Relaxed structures from a DFT study of the aqueous cleavage of the Si-N bond of Si(OH)3-NHCH3 (a cluster model of SiCN) by H3PO4; 3 further explicit waters

They can include metastable forms and fragments. Learned potentials proposed many of the starting structures.

The reactants' complex (1 C, 16 H, 1 N, 10 O, 1 P and 1 Si atoms, singlet), relaxed in B3LYP-D4 in a continuum of water:
30
pbc="F F F"
C -3.301 -0.168 0.624
N -1.967 0.233 1.164
Si -0.846 -1.122 1.684
O -0.647 -2.029 0.368
O 0.435 -0.4 2.33
O -1.572 -1.964 2.864
O -0.475 1.451 -0.811
P 0.097 0.665 -1.964
O 1.457 1.327 -2.458
O -0.832 0.807 -3.259
O 0.278 -0.816 -1.743
O 1.405 1.742 1.192
O 3.355 0.948 -0.627
O 2.716 -1.665 -0.763
H -3.863 0.734 0.354
H -3.851 -0.736 1.385
H -3.148 -0.791 -0.266
H -1.456 0.777 0.416
H -0.312 -1.591 -0.475
H 0.864 0.414 1.908
H -2.2 -2.67 2.645
H -2.101 0.894 1.94
H 2.212 1.258 -1.8
H -1.125 1.716 -3.446
H 2.22 1.524 0.688
H 0.721 1.813 0.484
H 4.283 1.175 -0.793
H 3.298 -0.045 -0.613
H 2.524 -2.059 0.102
H 1.833 -1.423 -1.132

The products' complex (1 C, 16 H, 1 N, 10 O, 1 P and 1 Si atoms, singlet), relaxed in B3LYP-D4 in a continuum of water:
30
pbc="F F F"
C 1.162 -2.631 1.285
N 2.034 -1.652 0.596
Si -1.904 0.034 -0.275
O -2.667 1.373 -0.777
O -1.504 -0.867 -1.586
O -2.767 -0.816 0.824
O -0.457 2.318 2.035
P 0.397 1.522 1.094
O 0.727 2.455 -0.152
O 1.639 0.873 1.634
O -0.472 0.324 0.453
O -2.819 3.225 1.129
O 1.173 -1.229 -2.09
O 2.197 1.307 -2.003
H 1.441 -2.679 2.345
H 0.122 -2.299 1.192
H 1.283 -3.618 0.821
H 1.788 -1.573 -0.414
H -2.835 2.088 -0.098
H -2.189 -1.219 -2.174
H -3.706 -0.989 0.654
H -1.958 2.957 1.55
H 3.022 -1.924 0.656
H 1.938 -0.689 1.013
H 1.353 -1.815 -2.839
H -3.497 3.06 1.802
H 1.31 2.021 -0.852
H 0.192 -1.165 -2.017
H 1.874 0.376 -2.085
H 3.122 1.232 -1.723

An intermediate (1 C, 16 H, 1 N, 10 O, 1 P and 1 Si atoms, singlet), relaxed in B3LYP-D4 in a continuum of water:
30
pbc="F F F"
C -3.84 1.486 1.254
N -2.73 1.741 0.305
Si -1.09 0.682 0.444
O -2.021 -0.665 0.138
O -0.908 1.257 1.986
O -0.522 1.583 -0.826
O 2.813 0.388 0.466
P 1.727 -0.362 1.335
O 2.215 -1.847 1.488
O 1.568 0.258 2.679
O 0.416 -0.376 0.502
O 0.897 -1.718 -1.973
O 1.938 0.806 -1.967
O 2.876 -3.088 -0.693
H -4.173 0.447 1.149
H -4.681 2.162 1.046
H -3.484 1.65 2.278
H -3.082 1.635 -0.651
H -1.542 -1.504 0.178
H -0.087 0.982 2.448
H 0.354 1.354 -1.199
H 2.55 0.568 -0.491
H 2.506 -2.325 0.636
H 0.516 -1.386 -1.133
H -2.458 2.727 0.373
H 0.158 -2.091 -2.477
H 1.664 -0.083 -2.288
H 2.463 1.219 -2.67
H 2.216 -2.689 -1.311
H 3.743 -2.813 -1.027

An intermediate (1 C, 16 H, 1 N, 10 O, 1 P and 1 Si atoms, singlet), relaxed in B3LYP-D4 in a continuum of water:
30
pbc="F F F"
C -2.139 1.237 -1.826
N -0.834 0.551 -2.001
Si -0.352 -0.828 -0.754
O 1.025 -1.058 -1.635
O 0.149 -2.207 0.45
O -1.765 -1.614 -1.07
O 1.978 0.619 1.318
P 0.538 0.967 1.584
O -0.385 0.279 0.478
O -0.028 0.641 2.936
O 0.291 2.523 1.317
O -1.08 -1.862 2.728
O 2.648 -1.943 1.117
O 0.87 2.911 -1.291
H -2.192 1.651 -0.812
H -2.234 2.05 -2.558
H -2.954 0.518 -1.968
H -0.097 1.272 -1.945
H 1.651 -1.747 -1.373
H 1.129 -2.214 0.72
H -1.896 -2.475 -0.647
H 2.515 -0.966 1.277
H 2.868 -2.326 1.98
H -0.726 -0.955 2.931
H -0.757 -2.434 3.441
H -0.357 -2.168 1.33
H 1.826 2.888 -1.459
H -0.781 0.177 -2.954
H 0.524 2.777 0.383
H 0.564 3.736 -1.7
